Relaxed crystal structures

TaGa2 (Pnma), relaxed in r2SCAN:
{"group": "Pnma", "cell": {"a": 5.514, "b": 3.84, "c": 8.999}, "sites": [["Ta", "4c", 0.1264, 0.25, 0.1168], ["Ga", "4c", 0.1266, 0.25, 0.4433], ["Ga", "4c", 0.1562, 0.25, 0.779]]}

NbAl2 (Pnma), relaxed in r2SCAN:
{"group": "Pnma", "cell": {"a": 5.668, "b": 3.843, "c": 8.908}, "sites": [["Nb", "4c", 0.1234, 0.25, 0.1071], ["Al", "4c", 0.124, 0.25, 0.4326], ["Al", "4c", 0.1406, 0.25, 0.764]]}

TaRh2 (Pnma), relaxed in r2SCAN:
{"group": "Pnma", "cell": {"a": 5.38, "b": 4.19, "c": 8.043}, "sites": [["Ta", "4c", 0.1756, 0.25, 0.1078], ["Rh", "4c", 0.0604, 0.25, 0.7822], ["Rh", "4c", 0.1588, 0.25, 0.4344]]}

TaRh2 (Pnma), no spin, relaxed in r2SCAN:
{"group": "Pnma", "cell": {"a": 5.38, "b": 4.19, "c": 8.043}, "sites": [["Ta", "4c", 0.1755, 0.25, 0.1078], ["Rh", "4c", 0.0604, 0.25, 0.7822], ["Rh", "4c", 0.1588, 0.25, 0.4344]]}
